Relaxed structures from a DFT study of these cases:
- a 2-atom Ir cluster on β-Si3N4(10-10) with 4.5 NH2 and 4.5 NH per nm²
- a single Ir adatom on β-Si3N4(10-10) with 4.5 NH2 and 4.5 NH per nm²
- a 3-atom Ir cluster on β-Si3N4(10-10) with 4.5 NH2 and 4.5 NH per nm²
- a 4-atom Ir cluster on β-Si3N4(10-10) with 4.5 NH2 and 4.5 NH per nm²
- a 5-atom Ir cluster on β-Si3N4(10-10) with 4.5 NH2 and 4.5 NH per nm²
- a 6-atom Ir cluster on β-Si3N4(10-10) with 4.5 NH2 and 4.5 NH per nm²

They can include metastable forms and reference structures, such as a clean host or a free molecule. Learned potentials proposed many of the starting structures, and made any amorphous part.

A slab (H30Ir5N54Si36, net moment 5 μB), relaxed in r2SCAN+rVV10 with the first 48 atoms held:
125
Lattice="11.5584 0 0 -1.5723 11.451 0 0 0 27.6" pbc="T T F"
H 10.956 0.417 2
H 8.768 2.326 2
H 6.58 4.234 2
H 4.391 6.142 2
H 2.203 8.051 2
H 0.014 9.96 2
H 4.838 0.961 3.159
H 2.649 2.87 3.159
H 0.461 4.778 3.159
H 9.831 6.686 3.159
H 7.642 8.595 3.159
H 5.454 10.504 3.159
Si 10.872 0.317 3.477
Si 8.683 2.225 3.477
Si 6.495 4.134 3.477
Si 4.306 6.042 3.477
Si 2.118 7.951 3.477
Si -0.071 9.859 3.477
N 5.232 0.477 3.956
N 9.247 0.663 3.975
N 3.044 2.386 3.956
N 7.058 2.571 3.975
N 0.855 4.294 3.956
N 4.87 4.48 3.975
N 10.225 6.203 3.956
N 2.681 6.388 3.975
N 8.037 8.111 3.956
N 0.493 8.297 3.975
N 5.848 10.02 3.956
N 9.863 10.205 3.975
N 0.355 1.511 4.179
N 9.725 3.42 4.179
N 7.536 5.328 4.179
N 5.348 7.237 4.179
N 3.159 9.145 4.179
N 0.971 11.054 4.179
Si 1.998 1.186 4.629
Si -0.19 3.095 4.629
Si 9.18 5.004 4.629
Si 6.991 6.912 4.629
Si 4.803 8.82 4.629
Si 2.614 10.729 4.629
Si 6.138 1.516 4.997
Si 3.95 3.425 4.997
Si 1.761 5.333 4.997
Si -0.427 7.242 4.997
Si 8.943 9.15 4.997
Si 6.754 11.059 4.997
N 5.056 2.502 5.945
N 2.874 4.421 5.95
N 10.067 8.228 5.949
N 7.869 10.128 5.944
N 7.254 0.597 5.957
N 0.694 6.327 5.951
N 4.911 8.912 6.35
N 2.117 1.29 6.354
N -0.07 3.201 6.359
N 9.296 5.115 6.359
N 7.106 7.021 6.353
N 2.716 10.825 6.35
Si 3.243 0.381 7.307
Si 1.057 2.282 7.307
Si 10.43 4.205 7.304
Si 8.229 6.109 7.306
Si 6.048 8.015 7.307
Si 3.864 9.929 7.292
Si 7.377 0.727 7.703
Si 5.181 2.623 7.671
Si 2.996 4.546 7.676
Si 0.827 6.471 7.674
Si 10.184 8.359 7.675
Si 7.982 10.261 7.671
N 9.047 0.407 8.114
N 6.833 2.337 8.115
N 4.631 4.204 8.14
N 9.624 9.93 8.139
N 2.461 6.131 8.171
N 0.271 8.043 8.169
N 4.149 1.425 8.312
N 1.961 3.34 8.304
N -0.212 5.265 8.274
N 9.145 7.157 8.301
N 2.93 8.865 8.302
N 6.949 9.063 8.312
N 4.766 10.973 8.283
N 0.151 1.246 8.369
N 9.528 3.177 8.384
N 7.318 5.077 8.368
N 5.144 6.954 8.351
N 0.737 10.801 8.355
Si 10.07 1.593 8.801
Si 7.883 3.5 8.801
Si 5.679 5.383 8.814
Si 3.529 7.339 8.795
Si 1.335 9.252 8.795
Si -0.895 11.116 8.816
H 4.382 1.05 9.236
H 2.249 2.938 9.185
H 8.726 7.361 9.198
H 6.551 9.233 9.24
H -0.278 5.144 9.273
H 4.674 10.852 9.299
N 5.457 5.183 10.524
N -1.062 10.863 10.525
N 9.944 1.539 10.568
N 7.85 3.364 10.567
N 3.566 7.292 10.569
N 1.288 9.278 10.569
H 4.12 6.46 10.816
H 0.386 9.706 10.82
H 5.058 4.331 10.897
H 9.704 10.355 10.896
H 10.444 0.763 10.983
H 10.318 2.382 10.998
H 7.011 3.747 10.984
H 8.632 3.85 11
Ir 7.864 1.267 11.075
H 2.685 7.199 11.058
H 1.325 8.391 11.057
H 0.936 0.02 11.212
H 6.012 5.681 11.208
Ir 4.675 9.052 11.279
Ir 2.878 10.621 11.277
Ir 5.814 0.762 12.286
Ir 6.069 10.618 12.287

A slab (H30Ir5N54Si36, net moment 3 μB), relaxed in r2SCAN+rVV10 with the first 48 atoms held:
125
Lattice="11.5584 0 0 -1.5723 11.451 0 0 0 27.6" pbc="T T F"
H 10.956 0.417 2
H 8.768 2.326 2
H 6.58 4.234 2
H 4.391 6.142 2
H 2.203 8.051 2
H 0.014 9.96 2
H 4.838 0.961 3.159
H 2.649 2.87 3.159
H 0.461 4.778 3.159
H 9.831 6.686 3.159
H 7.642 8.595 3.159
H 5.454 10.504 3.159
Si 10.872 0.317 3.477
Si 8.683 2.225 3.477
Si 6.495 4.134 3.477
Si 4.306 6.042 3.477
Si 2.118 7.951 3.477
Si -0.071 9.859 3.477
N 5.232 0.477 3.956
N 9.247 0.663 3.975
N 3.044 2.386 3.956
N 7.058 2.571 3.975
N 0.855 4.294 3.956
N 4.87 4.48 3.975
N 10.225 6.203 3.956
N 2.681 6.388 3.975
N 8.037 8.111 3.956
N 0.493 8.297 3.975
N 5.848 10.02 3.956
N 9.863 10.205 3.975
N 0.355 1.511 4.179
N 9.725 3.42 4.179
N 7.536 5.328 4.179
N 5.348 7.237 4.179
N 3.159 9.145 4.179
N 0.971 11.054 4.179
Si 1.998 1.186 4.629
Si -0.19 3.095 4.629
Si 9.18 5.004 4.629
Si 6.991 6.912 4.629
Si 4.803 8.82 4.629
Si 2.614 10.729 4.629
Si 6.138 1.516 4.997
Si 3.95 3.425 4.997
Si 1.761 5.333 4.997
Si -0.427 7.242 4.997
Si 8.943 9.15 4.997
Si 6.754 11.059 4.997
N 2.869 4.409 5.945
N 0.69 6.325 5.927
N 10.078 8.255 5.919
N 7.863 10.136 5.946
N 7.255 0.608 5.957
N 5.07 2.513 5.958
N 2.112 1.264 6.367
N -0.072 3.175 6.365
N 9.275 5.058 6.353
N 7.092 6.986 6.358
N 4.911 8.9 6.367
N 2.722 10.803 6.369
Si 3.234 0.349 7.327
Si 1.043 2.25 7.32
Si 10.381 4.142 7.285
Si 8.236 6.09 7.316
Si 6.041 7.983 7.322
Si 3.851 9.893 7.325
Si 0.838 6.49 7.627
Si 10.17 8.353 7.648
Si 7.383 0.73 7.692
Si 5.199 2.642 7.693
Si 3.005 4.545 7.666
Si 7.993 10.246 7.675
N 2.445 6.127 8.112
N 0.287 8.056 8.09
N 9.64 9.932 8.126
N 9.021 0.374 8.154
N 6.835 2.309 8.215
N 4.625 4.217 8.163
N 9.221 7.1 8.231
N 4.14 1.434 8.302
N 1.923 3.362 8.301
N -0.211 5.231 8.292
N 6.97 9.03 8.313
N 4.764 10.966 8.308
N 0.148 1.235 8.403
N 9.513 3.124 8.379
N 7.309 5.05 8.366
N 5.128 6.964 8.398
N 2.955 8.87 8.429
N 0.762 10.784 8.426
Si 10.057 1.558 8.867
Si 7.903 3.522 8.886
H 0.398 4.633 8.862
Si 5.693 5.392 8.867
Si 3.498 7.276 8.864
Si 1.313 9.204 8.86
Si -0.898 11.103 8.865
H 4.392 1.066 9.209
H 2.165 3.012 9.219
H 7.29 8.624 9.191
H 5.072 10.557 9.181
Ir 10.176 6.198 9.79
N 3.317 6.971 10.541
N 9.787 1.466 10.566
N 5.653 5.143 10.574
N -1.069 10.893 10.559
N 7.848 3.477 10.681
N 1.157 9.058 10.664
H 2.42 6.679 10.917
H 9.912 10.145 10.932
H 9.851 0.545 10.978
H 8.107 2.536 10.987
H 6.895 3.721 10.976
H 4.732 5.276 10.974
H 0.789 9.953 10.996
H 10.301 2.134 11.137
H 6.319 5.715 11.092
H 2.069 8.896 11.082
H 0.603 0.207 11.207
H 3.902 7.406 11.239
H 7.915 8.533 11.444
Ir 9.32 4.805 11.589
Ir -0.37 7.729 11.559
Ir 0.061 5.378 11.723
Ir 8.864 7.221 11.676

A slab (H30Ir5N54Si36, net moment 5 μB), relaxed in PBEsol with the first 48 atoms held:
125
Lattice="11.5584 0 0 -1.5723 11.451 0 0 0 27.6" pbc="T T F"
H 10.956 0.417 2
H 8.768 2.326 2
H 6.58 4.234 2
H 4.391 6.142 2
H 2.203 8.051 2
H 0.014 9.96 2
H 4.838 0.961 3.159
H 2.649 2.87 3.159
H 0.461 4.778 3.159
H 9.831 6.686 3.159
H 7.642 8.595 3.159
H 5.454 10.504 3.159
Si 10.872 0.317 3.477
Si 8.683 2.225 3.477
Si 6.495 4.134 3.477
Si 4.306 6.042 3.477
Si 2.118 7.951 3.477
Si -0.071 9.859 3.477
N 5.232 0.477 3.956
N 9.247 0.663 3.975
N 3.044 2.386 3.956
N 7.058 2.571 3.975
N 0.855 4.294 3.956
N 4.87 4.48 3.975
N 10.225 6.203 3.956
N 2.681 6.388 3.975
N 8.037 8.111 3.956
N 0.493 8.297 3.975
N 5.848 10.02 3.956
N 9.863 10.205 3.975
N 0.355 1.511 4.179
N 9.725 3.42 4.179
N 7.536 5.328 4.179
N 5.348 7.237 4.179
N 3.159 9.145 4.179
N 0.971 11.054 4.179
Si 1.998 1.186 4.629
Si -0.19 3.095 4.629
Si 9.18 5.004 4.629
Si 6.991 6.912 4.629
Si 4.803 8.82 4.629
Si 2.614 10.729 4.629
Si 6.138 1.516 4.997
Si 3.95 3.425 4.997
Si 1.761 5.333 4.997
Si -0.427 7.242 4.997
Si 8.943 9.15 4.997
Si 6.754 11.059 4.997
N 7.866 10.142 5.941
N 7.251 0.606 5.96
N 5.077 2.528 5.963
N 2.889 4.42 5.962
N 0.695 6.311 5.95
N 10.059 8.229 5.954
N 9.31 5.095 6.347
N 7.103 7.027 6.343
N 2.114 1.282 6.377
N -0.065 3.197 6.368
N 4.907 8.923 6.358
N 2.725 10.824 6.374
Si 3.255 0.39 7.338
Si 1.058 2.291 7.335
Si 10.448 4.215 7.327
Si 8.262 6.13 7.27
Si 6.068 8.039 7.305
Si 3.869 9.926 7.33
Si 7.389 0.734 7.693
Si 5.208 2.656 7.698
Si 3.02 4.565 7.692
Si 0.826 6.462 7.678
Si 10.19 8.369 7.703
Si 8.003 10.284 7.665
N 9.037 0.422 8.137
N 0.312 8.063 8.086
N 9.662 9.993 8.086
N 6.846 2.319 8.205
N 4.658 4.237 8.224
N 2.475 6.143 8.173
N 4.189 1.433 8.339
N 1.998 3.343 8.299
N 7.314 5.052 8.255
N -0.211 5.27 8.328
N 9.154 7.16 8.278
N 6.966 9.093 8.289
N 4.77 10.988 8.349
N 9.549 3.174 8.411
N 5.149 7.009 8.375
N 2.971 8.91 8.434
N 0.17 1.286 8.47
N 0.789 10.825 8.464
Si 7.918 3.54 8.809
Si 5.738 5.46 8.798
Si 1.315 9.224 8.846
Si -0.869 11.129 8.846
Si 10.063 1.586 8.889
Si 3.517 7.33 8.87
H 4.638 0.911 9.098
H 5.141 10.529 9.197
H 1.922 3.223 9.306
H -0.587 5.44 9.271
H 8.993 7.058 9.307
H 6.951 8.958 9.328
N 9.782 1.364 10.584
N 7.88 3.637 10.598
N 5.894 5.505 10.595
N 3.331 7.224 10.598
N 1.072 9.018 10.605
N -1.046 10.814 10.605
H 9.245 0.536 10.914
H 8.639 3.018 10.937
H 1.67 8.217 10.9
H 9.579 11.119 10.92
H 7.026 3.255 11.022
Ir 8.017 5.782 11.046
H 3.126 6.332 11.044
H 5.456 6.364 10.951
Ir -1.041 8.695 11.013
H 5.488 4.723 11.121
H 1.425 9.825 11.135
H 3.967 7.803 11.167
H -0.363 11.32 11.181
H 10.392 1.744 11.306
Ir 6.471 9.641 11.546
Ir 8.197 8.167 11.656
Ir 10.076 6.547 11.97

A slab (H30Ir5N54Si36, net moment 5 μB), relaxed in rev-vdW-DF2 with the first 48 atoms held:
125
Lattice="11.5584 0 0 -1.5723 11.451 0 0 0 27.6" pbc="T T F"
H 10.956 0.417 2
H 8.768 2.326 2
H 6.58 4.234 2
H 4.391 6.142 2
H 2.203 8.051 2
H 0.014 9.96 2
H 4.838 0.961 3.159
H 2.649 2.87 3.159
H 0.461 4.778 3.159
H 9.831 6.686 3.159
H 7.642 8.595 3.159
H 5.454 10.504 3.159
Si 10.872 0.317 3.477
Si 8.683 2.225 3.477
Si 6.495 4.134 3.477
Si 4.306 6.042 3.477
Si 2.118 7.951 3.477
Si -0.071 9.859 3.477
N 5.232 0.477 3.956
N 9.247 0.663 3.975
N 3.044 2.386 3.956
N 7.058 2.571 3.975
N 0.855 4.294 3.956
N 4.87 4.48 3.975
N 10.225 6.203 3.956
N 2.681 6.388 3.975
N 8.037 8.111 3.956
N 0.493 8.297 3.975
N 5.848 10.02 3.956
N 9.863 10.205 3.975
N 0.355 1.511 4.179
N 9.725 3.42 4.179
N 7.536 5.328 4.179
N 5.348 7.237 4.179
N 3.159 9.145 4.179
N 0.971 11.054 4.179
Si 1.998 1.186 4.629
Si -0.19 3.095 4.629
Si 9.18 5.004 4.629
Si 6.991 6.912 4.629
Si 4.803 8.82 4.629
Si 2.614 10.729 4.629
Si 6.138 1.516 4.997
Si 3.95 3.425 4.997
Si 1.761 5.333 4.997
Si -0.427 7.242 4.997
Si 8.943 9.15 4.997
Si 6.754 11.059 4.997
N 7.867 10.142 5.946
N 7.25 0.604 5.964
N 5.072 2.52 5.968
N 2.888 4.417 5.965
N 0.693 6.312 5.955
N 10.059 8.229 5.958
N 7.101 7.024 6.348
N 2.108 1.279 6.38
N -0.074 3.192 6.371
N 9.306 5.095 6.352
N 4.903 8.917 6.363
N 2.719 10.818 6.377
Si 3.25 0.384 7.343
Si 1.055 2.292 7.342
Si 10.444 4.213 7.333
Si 8.258 6.128 7.284
Si 6.065 8.037 7.315
Si 3.866 9.923 7.339
Si 7.391 0.737 7.701
Si 5.213 2.66 7.705
Si 3.021 4.569 7.699
Si 0.83 6.469 7.685
Si 10.194 8.375 7.705
Si 8.009 10.29 7.674
N 9.042 0.428 8.145
N 0.313 8.07 8.105
N 9.669 9.997 8.105
N 6.851 2.324 8.214
N 4.661 4.241 8.227
N 2.479 6.149 8.176
N 4.178 1.444 8.326
N 1.985 3.357 8.308
N 7.318 5.058 8.284
N -0.208 5.272 8.329
N 9.158 7.163 8.288
N 6.975 9.091 8.295
N 4.775 10.986 8.344
N 9.552 3.183 8.436
N 5.155 7.015 8.403
N 0.172 1.292 8.485
N 2.976 8.913 8.46
N 0.795 10.831 8.488
Si 7.918 3.543 8.835
Si 5.738 5.46 8.823
Si 10.066 1.591 8.906
Si 3.519 7.33 8.894
Si 1.32 9.228 8.873
Si -0.865 11.139 8.87
H 4.425 1.065 9.238
H 5.062 10.587 9.248
H 1.82 3.321 9.312
H -0.542 5.402 9.292
H 9.014 7.065 9.311
H 6.951 8.958 9.324
N 9.793 1.349 10.601
N 7.87 3.619 10.628
N 5.859 5.472 10.625
N 3.312 7.181 10.616
N 1.068 9.024 10.634
N -1.034 10.837 10.635
H 9.227 0.551 10.935
H 1.628 8.21 10.938
H 8.634 3.026 10.981
H 7.022 3.222 11.05
H 3.06 6.291 11.038
H 5.4 6.309 10.999
H 9.607 11.169 10.96
H 5.455 4.671 11.122
Ir -1.068 8.704 11.112
Ir 7.993 5.783 11.153
H 3.914 7.749 11.227
H 1.439 9.818 11.172
H -0.332 11.326 11.203
H 10.376 1.752 11.333
Ir 6.392 9.63 11.646
Ir 8.155 8.175 11.77
Ir 10.068 6.544 12.079

A slab (H30Ir5N54Si36, net moment 5 μB), relaxed in PBEsol with the first 48 atoms held:
125
Lattice="11.5584 0 0 -1.5723 11.451 0 0 0 27.6" pbc="T T F"
H 10.956 0.417 2
H 8.768 2.326 2
H 6.58 4.234 2
H 4.391 6.142 2
H 2.203 8.051 2
H 0.014 9.96 2
H 4.838 0.961 3.159
H 2.649 2.87 3.159
H 0.461 4.778 3.159
H 9.831 6.686 3.159
H 7.642 8.595 3.159
H 5.454 10.504 3.159
Si 10.872 0.317 3.477
Si 8.683 2.225 3.477
Si 6.495 4.134 3.477
Si 4.306 6.042 3.477
Si 2.118 7.951 3.477
Si -0.071 9.859 3.477
N 5.232 0.477 3.956
N 9.247 0.663 3.975
N 3.044 2.386 3.956
N 7.058 2.571 3.975
N 0.855 4.294 3.956
N 4.87 4.48 3.975
N 10.225 6.203 3.956
N 2.681 6.388 3.975
N 8.037 8.111 3.956
N 0.493 8.297 3.975
N 5.848 10.02 3.956
N 9.863 10.205 3.975
N 0.355 1.511 4.179
N 9.725 3.42 4.179
N 7.536 5.328 4.179
N 5.348 7.237 4.179
N 3.159 9.145 4.179
N 0.971 11.054 4.179
Si 1.998 1.186 4.629
Si -0.19 3.095 4.629
Si 9.18 5.004 4.629
Si 6.991 6.912 4.629
Si 4.803 8.82 4.629
Si 2.614 10.729 4.629
Si 6.138 1.516 4.997
Si 3.95 3.425 4.997
Si 1.761 5.333 4.997
Si -0.427 7.242 4.997
Si 8.943 9.15 4.997
Si 6.754 11.059 4.997
N 7.254 0.597 5.967
N 5.055 2.502 5.953
N 2.88 4.428 5.956
N 0.699 6.339 5.955
N 10.068 8.232 5.954
N 7.868 10.126 5.952
N 2.124 1.294 6.36
N -0.066 3.196 6.365
N 9.318 5.125 6.368
N 7.113 7.018 6.357
N 4.915 8.908 6.352
N 2.72 10.826 6.354
Si 3.249 0.382 7.315
Si 1.06 2.284 7.317
Si 10.445 4.213 7.322
Si 8.239 6.11 7.318
Si 6.058 8.016 7.315
Si 3.874 9.932 7.298
Si 7.379 0.726 7.723
Si 5.183 2.62 7.684
Si 2.996 4.548 7.689
Si 0.829 6.471 7.688
Si 10.192 8.364 7.683
Si 7.98 10.253 7.685
N 9.052 0.402 8.125
N 6.835 2.341 8.128
N 4.63 4.199 8.164
N 2.462 6.13 8.198
N 0.277 8.048 8.18
N 9.626 9.931 8.16
N 4.134 1.432 8.348
N -0.172 5.235 8.329
N 9.165 7.151 8.307
N 2.936 8.863 8.309
N 6.946 9.058 8.337
N 4.76 10.977 8.305
N 0.154 1.247 8.387
N 9.538 3.176 8.397
N 1.962 3.335 8.356
N 7.331 5.077 8.392
N 5.154 6.95 8.363
N 0.739 10.805 8.368
Si 10.067 1.591 8.824
Si 7.896 3.493 8.83
Si 5.688 5.38 8.835
Si 3.541 7.342 8.816
Si 1.345 9.257 8.813
Si -0.893 11.119 8.836
H 2.483 2.767 9.036
H 0.278 4.716 9.088
H 4.411 0.994 9.251
H 8.828 7.276 9.26
H 6.52 9.225 9.271
H 4.667 10.822 9.334
N 9.958 1.544 10.602
N 7.861 3.373 10.607
N 5.464 5.186 10.557
N 3.597 7.292 10.597
N 1.291 9.302 10.595
N -1.048 10.861 10.557
H 4.165 6.44 10.822
H 0.369 9.749 10.82
H 5.049 4.333 10.934
H 9.708 10.348 10.927
H 10.482 0.765 11.014
Ir 7.892 1.293 11.03
H 10.342 2.404 11.015
H 7.017 3.791 11.014
H 8.662 3.862 11.025
H 2.711 7.199 11.102
H 1.317 8.411 11.099
H 0.946 0.038 11.243
H 6.022 5.695 11.245
Ir 4.685 9.044 11.209
Ir 2.881 10.614 11.214
Ir 5.826 0.752 12.215
Ir 6.072 10.621 12.213

A slab (H30Ir5N54Si36, net moment 5 μB), relaxed in rev-vdW-DF2 with the first 48 atoms held:
125
Lattice="11.5584 0 0 -1.5723 11.451 0 0 0 27.6" pbc="T T F"
H 10.956 0.417 2
H 8.768 2.326 2
H 6.58 4.234 2
H 4.391 6.142 2
H 2.203 8.051 2
H 0.014 9.96 2
H 4.838 0.961 3.159
H 2.649 2.87 3.159
H 0.461 4.778 3.159
H 9.831 6.686 3.159
H 7.642 8.595 3.159
H 5.454 10.504 3.159
Si 10.872 0.317 3.477
Si 8.683 2.225 3.477
Si 6.495 4.134 3.477
Si 4.306 6.042 3.477
Si 2.118 7.951 3.477
Si -0.071 9.859 3.477
N 5.232 0.477 3.956
N 9.247 0.663 3.975
N 3.044 2.386 3.956
N 7.058 2.571 3.975
N 0.855 4.294 3.956
N 4.87 4.48 3.975
N 10.225 6.203 3.956
N 2.681 6.388 3.975
N 8.037 8.111 3.956
N 0.493 8.297 3.975
N 5.848 10.02 3.956
N 9.863 10.205 3.975
N 0.355 1.511 4.179
N 9.725 3.42 4.179
N 7.536 5.328 4.179
N 5.348 7.237 4.179
N 3.159 9.145 4.179
N 0.971 11.054 4.179
Si 1.998 1.186 4.629
Si -0.19 3.095 4.629
Si 9.18 5.004 4.629
Si 6.991 6.912 4.629
Si 4.803 8.82 4.629
Si 2.614 10.729 4.629
Si 6.138 1.516 4.997
Si 3.95 3.425 4.997
Si 1.761 5.333 4.997
Si -0.427 7.242 4.997
Si 8.943 9.15 4.997
Si 6.754 11.059 4.997
N 7.256 0.599 5.969
N 5.058 2.503 5.957
N 2.875 4.422 5.961
N 0.695 6.329 5.962
N 10.068 8.23 5.961
N 7.87 10.13 5.956
N 2.119 1.292 6.362
N -0.069 3.201 6.367
N 9.298 5.115 6.368
N 7.106 7.02 6.362
N 4.912 8.911 6.358
N 2.718 10.826 6.358
Si 3.251 0.389 7.325
Si 1.064 2.29 7.325
Si 10.439 4.213 7.323
Si 8.237 6.115 7.326
Si 6.056 8.022 7.326
Si 3.873 9.937 7.309
Si 7.387 0.738 7.724
Si 5.192 2.632 7.692
Si 3.007 4.557 7.696
Si 0.839 6.483 7.693
Si 10.195 8.371 7.695
Si 7.989 10.271 7.691
N 9.06 0.422 8.142
N 6.847 2.351 8.144
N 4.644 4.217 8.164
N 2.475 6.146 8.196
N 0.284 8.058 8.195
N 9.635 9.945 8.164
N 4.156 1.432 8.341
N 1.968 3.349 8.332
N -0.201 5.272 8.301
N 9.154 7.165 8.328
N 2.945 8.881 8.345
N 6.955 9.071 8.339
N 4.773 10.981 8.311
N 0.167 1.262 8.413
N 9.544 3.195 8.428
N 7.334 5.093 8.416
N 5.162 6.97 8.4
N 0.749 10.816 8.394
Si 10.081 1.607 8.849
Si 3.543 7.353 8.843
Si 1.348 9.267 8.842
Si 7.898 3.512 8.852
Si 5.691 5.393 8.862
Si -0.885 11.128 8.86
H 2.255 2.942 9.222
H 8.744 7.354 9.242
H 4.376 1.053 9.278
H -0.252 5.133 9.308
H 6.56 9.221 9.284
H 4.676 10.848 9.335
N 9.97 1.56 10.632
N 7.869 3.385 10.633
N 5.459 5.171 10.579
N 3.576 7.292 10.629
N 1.293 9.285 10.629
N -1.061 10.865 10.578
H 5.041 4.315 10.946
H 4.126 6.444 10.872
H 0.376 9.71 10.874
H 10.495 0.787 11.044
H 10.352 2.42 11.047
H 7.026 3.791 11.046
H 9.702 10.345 10.952
Ir 7.895 1.292 11.142
H 8.663 3.884 11.055
H 2.684 7.201 11.121
H 1.327 8.386 11.116
H 0.958 0.012 11.275
H 6 5.678 11.28
Ir 4.696 9.046 11.325
Ir 2.88 10.63 11.333
Ir 5.828 0.77 12.361
Ir 6.093 10.619 12.352

A slab (H30Ir6N54Si36, net moment 4 μB), relaxed in r2SCAN+rVV10 with the first 48 atoms held:
126
Lattice="11.5584 0 0 -1.5723 11.451 0 0 0 27.6" pbc="T T F"
H 10.956 0.417 2
H 8.768 2.326 2
H 6.58 4.234 2
H 4.391 6.142 2
H 2.203 8.051 2
H 0.014 9.96 2
H 4.838 0.961 3.159
H 2.649 2.87 3.159
H 0.461 4.778 3.159
H 9.831 6.686 3.159
H 7.642 8.595 3.159
H 5.454 10.504 3.159
Si 10.872 0.317 3.477
Si 8.683 2.225 3.477
Si 6.495 4.134 3.477
Si 4.306 6.042 3.477
Si 2.118 7.951 3.477
Si -0.071 9.859 3.477
N 5.232 0.477 3.956
N 9.247 0.663 3.975
N 3.044 2.386 3.956
N 7.058 2.571 3.975
N 0.855 4.294 3.956
N 4.87 4.48 3.975
N 10.225 6.203 3.956
N 2.681 6.388 3.975
N 8.037 8.111 3.956
N 0.493 8.297 3.975
N 5.848 10.02 3.956
N 9.863 10.205 3.975
N 0.355 1.511 4.179
N 9.725 3.42 4.179
N 7.536 5.328 4.179
N 5.348 7.237 4.179
N 3.159 9.145 4.179
N 0.971 11.054 4.179
Si 1.998 1.186 4.629
Si -0.19 3.095 4.629
Si 9.18 5.004 4.629
Si 6.991 6.912 4.629
Si 4.803 8.82 4.629
Si 2.614 10.729 4.629
Si 6.138 1.516 4.997
Si 3.95 3.425 4.997
Si 1.761 5.333 4.997
Si -0.427 7.242 4.997
Si 8.943 9.15 4.997
Si 6.754 11.059 4.997
N 5.07 2.507 5.944
N 2.879 4.418 5.944
N 10.06 8.226 5.941
N 7.864 10.137 5.942
N 7.264 0.597 5.958
N 0.689 6.332 5.958
N 2.108 1.284 6.339
N -0.086 3.185 6.353
N 9.293 5.099 6.36
N 7.109 7.018 6.368
N 4.909 8.921 6.359
N 2.716 10.819 6.352
Si 3.232 0.382 7.294
Si 1.059 2.277 7.295
Si 10.431 4.196 7.309
Si 8.24 6.101 7.315
Si 6.043 8.017 7.315
Si 3.858 9.928 7.31
Si 7.378 0.73 7.692
Si 5.184 2.63 7.671
Si 2.997 4.539 7.67
Si 0.816 6.454 7.692
Si 10.192 8.362 7.663
Si 7.994 10.282 7.662
N 6.828 2.313 8.149
N 4.658 4.235 8.118
N 2.46 6.124 8.149
N 9.631 9.938 8.07
N 9.03 0.41 8.189
N 0.272 8.044 8.192
N 0.15 1.222 8.333
N 4.148 1.432 8.267
N 1.963 3.338 8.267
N -0.224 5.248 8.317
N 9.165 7.152 8.295
N 6.954 9.084 8.285
N 0.731 10.795 8.332
N 4.766 10.976 8.313
N 9.518 3.167 8.377
N 7.339 5.068 8.4
N 5.139 6.992 8.404
N 2.955 8.89 8.378
Si 10.109 1.611 8.818
Si 7.884 3.478 8.843
Si 5.699 5.412 8.805
Si 3.487 7.315 8.844
Si 1.331 9.265 8.818
Si -0.899 11.1 8.806
H 0.058 4.84 9.207
H 9.43 6.773 9.192
H 6.649 9.184 9.241
H 4.348 11.17 9.222
H 3.993 1.359 9.277
H 1.947 3.148 9.274
N 7.773 3.229 10.544
N 3.263 7.166 10.547
N -1.203 10.752 10.462
N 10.168 1.626 10.604
N 5.554 5.234 10.599
N 1.351 9.316 10.605
H 9.736 9.999 10.715
H 6.936 2.797 10.941
H 2.947 6.277 10.939
H 10.369 0.698 10.969
H 9.276 1.962 10.972
H 6.454 5 11.006
H 5.225 6.096 11.021
H 1.839 8.487 10.956
H 0.411 9.347 10.99
Ir 0.331 2.762 11.235
Ir 4.17 3.665 11.213
H 8.26 3.808 11.214
H 3.795 7.707 11.213
H -0.75 11.229 11.235
Ir 2.215 11.189 11.237
Ir 2.534 1.794 11.628
Ir 4.951 1.593 12.142
Ir 2.013 4.164 12.143
